Relaxed structures from a DFT study of Si at the (10-11)[1-210] symmetric tilt grain boundary in hcp Ru

They can include metastable forms and reference structures, such as a clean host or a free molecule. Learned potentials proposed many of the starting structures, and made any amorphous part.

A bicrystal and its third vector (Ru139Si), relaxed in r2SCAN:
140
Lattice="6.7603 -4.8633 0 6.7603 4.8633 0 0 0 28.8338" pbc="T T T"
Ru 6.081 -2.67 0
Ru 8.787 -2.67 0
Ru 2.025 -0.427 0
Ru 4.73 -0.43 0
Ru 7.434 -0.431 0
Ru 10.138 -0.43 0
Ru 12.843 -0.427 0
Ru 4.732 2.195 0
Ru 7.434 2.194 0
Ru 10.136 2.195 0
Ru 7.434 -4.099 1.888
Ru 3.378 0.763 1.887
Ru 6.082 0.764 1.886
Ru 8.786 0.764 1.886
Ru 11.491 0.763 1.887
Ru 4.73 -1.522 2.277
Ru 7.434 -1.519 2.279
Ru 10.138 -1.522 2.277
Ru 6.081 3.339 2.274
Ru 8.786 3.339 2.274
Ru 6.081 -3.012 3.975
Ru 8.787 -3.012 3.975
Ru 4.73 1.851 3.977
Ru 7.434 1.853 3.977
Ru 10.138 1.851 3.977
Ru 0.674 -0.392 4.298
Ru 3.377 -0.395 4.296
Ru 6.082 -0.396 4.295
Ru 8.786 -0.396 4.295
Ru 11.491 -0.395 4.296
Ru 4.73 -1.878 6.02
Ru 7.434 -1.881 6.019
Ru 10.138 -1.878 6.02
Ru 6.082 2.983 6.016
Ru 8.786 2.983 6.016
Ru 6.081 -4.124 6.36
Ru 2.026 0.74 6.36
Ru 4.73 0.741 6.365
Ru 7.434 0.74 6.364
Ru 10.137 0.741 6.365
Ru 3.377 -0.751 8.072
Ru 6.082 -0.753 8.066
Ru 8.787 -0.753 8.066
Ru 11.492 -0.75 8.072
Ru 7.434 4.114 8.066
Ru 4.73 -2.994 8.412
Ru 7.434 -2.997 8.418
Ru 3.378 1.869 8.412
Ru 6.083 1.866 8.409
Ru 8.785 1.866 8.409
Ru 2.022 0.384 10.138
Ru 4.732 0.378 10.128
Ru 7.434 0.382 10.131
Ru 10.136 0.378 10.128
Ru 12.847 0.385 10.137
Ru 3.367 -1.859 10.463
Ru 6.083 -1.864 10.454
Ru 8.785 -1.864 10.454
Ru 4.741 3.004 10.463
Ru 7.434 2.991 10.462
Ru 4.728 -3.358 12.139
Ru 3.381 1.505 12.139
Ru 7.435 -3.352 12.203
Ru 6.081 1.509 12.156
Ru 8.788 1.509 12.156
Ru 2.049 -0.78 12.528
Ru 4.729 -0.771 12.524
Ru 10.139 -0.771 12.524
Ru 6.059 4.084 12.528
Ru 7.434 -0.792 12.556
Ru 3.371 -2.2 14.417
Ru 6.12 -2.216 14.416
Ru 8.748 -2.216 14.416
Si 0.674 0.35 14.418
Ru 3.379 0.415 14.417
Ru 6.063 0.399 14.417
Ru 8.806 0.399 14.417
Ru 11.49 0.415 14.417
Ru 7.434 2.617 14.416
Ru 4.737 2.663 14.417
Ru 2.049 -0.78 16.306
Ru 4.73 -0.771 16.31
Ru 7.434 -0.792 16.278
Ru 10.139 -0.771 16.31
Ru 6.059 4.083 16.306
Ru 7.434 -3.352 16.63
Ru 4.728 -3.357 16.695
Ru 3.381 1.506 16.695
Ru 6.081 1.509 16.678
Ru 8.787 1.51 16.677
Ru 3.367 -1.859 18.371
Ru 6.083 -1.864 18.38
Ru 8.785 -1.864 18.38
Ru 4.742 3.005 18.371
Ru 7.434 2.991 18.372
Ru 2.022 0.384 18.696
Ru 4.732 0.378 18.705
Ru 7.434 0.382 18.702
Ru 10.136 0.378 18.705
Ru 12.847 0.384 18.696
Ru 4.73 -2.995 20.422
Ru 7.434 -2.998 20.416
Ru 3.378 1.868 20.422
Ru 6.083 1.865 20.424
Ru 8.785 1.865 20.424
Ru 3.377 -0.751 20.762
Ru 6.082 -0.754 20.768
Ru 8.786 -0.754 20.768
Ru 11.492 -0.751 20.762
Ru 7.434 4.113 20.768
Ru 6.082 -4.123 22.474
Ru 2.027 0.74 22.473
Ru 4.731 0.741 22.469
Ru 7.435 0.74 22.47
Ru 10.138 0.741 22.469
Ru 4.73 -1.878 22.814
Ru 7.434 -1.88 22.816
Ru 10.139 -1.878 22.814
Ru 6.083 2.984 22.818
Ru 8.786 2.984 22.818
Ru 0.674 -0.392 24.536
Ru 3.378 -0.394 24.539
Ru 6.082 -0.396 24.539
Ru 8.787 -0.396 24.539
Ru 11.491 -0.394 24.539
Ru 6.081 -3.012 24.859
Ru 8.787 -3.012 24.859
Ru 4.731 1.851 24.857
Ru 7.434 1.853 24.856
Ru 10.137 1.851 24.857
Ru 4.73 -1.524 26.558
Ru 7.434 -1.52 26.556
Ru 10.138 -1.524 26.558
Ru 6.081 3.338 26.56
Ru 8.787 3.338 26.56
Ru 7.434 -4.099 26.947
Ru 3.378 0.763 26.947
Ru 6.082 0.764 26.949
Ru 8.786 0.764 26.949
Ru 11.491 0.763 26.947

A bicrystal and its third vector (Ru83Si), relaxed in r2SCAN:
84
Lattice="4.0562 -4.8633 0 4.0562 4.8633 0 0 0.0001 28.8122" pbc="T T T"
Ru 3.381 -2.663 0.001
Ru 2.028 -0.422 0.001
Ru 4.732 -0.42 0.001
Ru 7.436 -0.422 0.001
Ru 2.027 2.2 0.001
Ru 4.732 2.202 0.001
Ru 0.676 0.769 1.888
Ru 3.381 0.771 1.89
Ru 6.084 0.771 1.889
Ru 2.028 -1.515 2.278
Ru 4.732 -1.518 2.275
Ru 3.38 3.348 2.278
Ru 3.38 -3.005 3.976
Ru 2.028 1.859 3.976
Ru 4.732 1.858 3.979
Ru 0.676 -0.388 4.294
Ru 3.379 -0.39 4.299
Ru 6.085 -0.39 4.299
Ru 2.028 -1.874 6.018
Ru 4.732 -1.873 6.025
Ru 3.381 2.989 6.018
Ru 2.031 0.747 6.363
Ru 4.732 0.745 6.365
Ru 7.434 0.747 6.363
Ru 0.676 -0.742 8.07
Ru 3.38 -0.748 8.07
Ru 6.084 -0.748 8.07
Ru 4.732 -2.994 8.418
Ru 3.38 1.873 8.41
Ru 6.085 1.873 8.411
Ru 2.026 0.383 10.134
Ru 4.732 0.388 10.129
Ru 7.439 0.383 10.134
Ru 3.371 -1.855 10.465
Ru 6.093 -1.855 10.465
Ru 4.732 2.993 10.457
Ru 3.386 1.509 12.147
Ru 6.079 1.509 12.147
Ru 4.732 -3.354 12.198
Ru 2.049 -0.769 12.515
Ru 4.732 -0.796 12.546
Ru 7.416 -0.769 12.515
Ru 3.405 -2.22 14.408
Ru 6.059 -2.219 14.408
Si 0.676 0.363 14.407
Ru 3.389 0.409 14.408
Ru 6.076 0.409 14.408
Ru 4.732 2.649 14.407
Ru 2.049 -0.769 16.3
Ru 4.732 -0.796 16.269
Ru 7.416 -0.769 16.3
Ru 4.732 -3.353 16.617
Ru 3.386 1.509 16.668
Ru 6.078 1.509 16.668
Ru 3.371 -1.855 18.35
Ru 6.093 -1.855 18.35
Ru 4.732 2.993 18.359
Ru 2.026 0.384 18.681
Ru 4.732 0.388 18.686
Ru 7.439 0.383 18.681
Ru 4.732 -2.994 20.397
Ru 3.38 1.873 20.405
Ru 6.085 1.873 20.405
Ru 0.676 -0.742 20.745
Ru 3.38 -0.748 20.745
Ru 6.084 -0.748 20.745
Ru 2.031 0.747 22.452
Ru 4.732 0.745 22.451
Ru 7.434 0.747 22.452
Ru 2.027 -1.874 22.797
Ru 4.732 -1.873 22.79
Ru 3.381 2.989 22.797
Ru 0.676 -0.388 24.521
Ru 3.379 -0.39 24.516
Ru 6.085 -0.39 24.517
Ru 3.38 -3.004 24.839
Ru 2.028 1.859 24.839
Ru 4.732 1.859 24.836
Ru 2.028 -1.515 26.537
Ru 4.732 -1.517 26.54
Ru 3.38 3.348 26.537
Ru 0.676 0.769 26.927
Ru 3.381 0.771 26.926
Ru 6.084 0.771 26.926

A bicrystal and its third vector (Ru27Si), relaxed in r2SCAN:
28
Lattice="2.7041 0 0 -1.352 4.8633 0 0 0.0002 28.6538" pbc="T T T"
Ru 2.025 2.194 0.001
Ru 0.673 4.435 0.001
Ru 0.673 0.767 1.888
Ru 0.673 3.344 2.277
Ru 2.025 1.855 3.977
Ru -0.679 4.473 4.296
Ru 0.673 2.989 6.02
Ru 2.025 0.746 6.363
Ru -0.679 4.12 8.068
Ru 0.673 1.873 8.412
Ru 2.025 0.386 10.132
Ru -0.679 3.014 10.466
Ru 0.674 1.522 12.152
Ru 0.673 4.091 12.523
Si 0.673 0.349 14.328
Ru -0.679 2.549 14.328
Ru 0.673 4.092 16.133
Ru 0.673 1.522 16.504
Ru -0.679 3.014 18.19
Ru 2.025 0.386 18.523
Ru 0.673 1.873 20.244
Ru -0.679 4.12 20.588
Ru 2.025 0.747 22.292
Ru 0.673 2.989 22.635
Ru -0.679 4.474 24.36
Ru 2.025 1.856 24.679
Ru 0.673 3.344 26.378
Ru 0.673 0.768 26.768
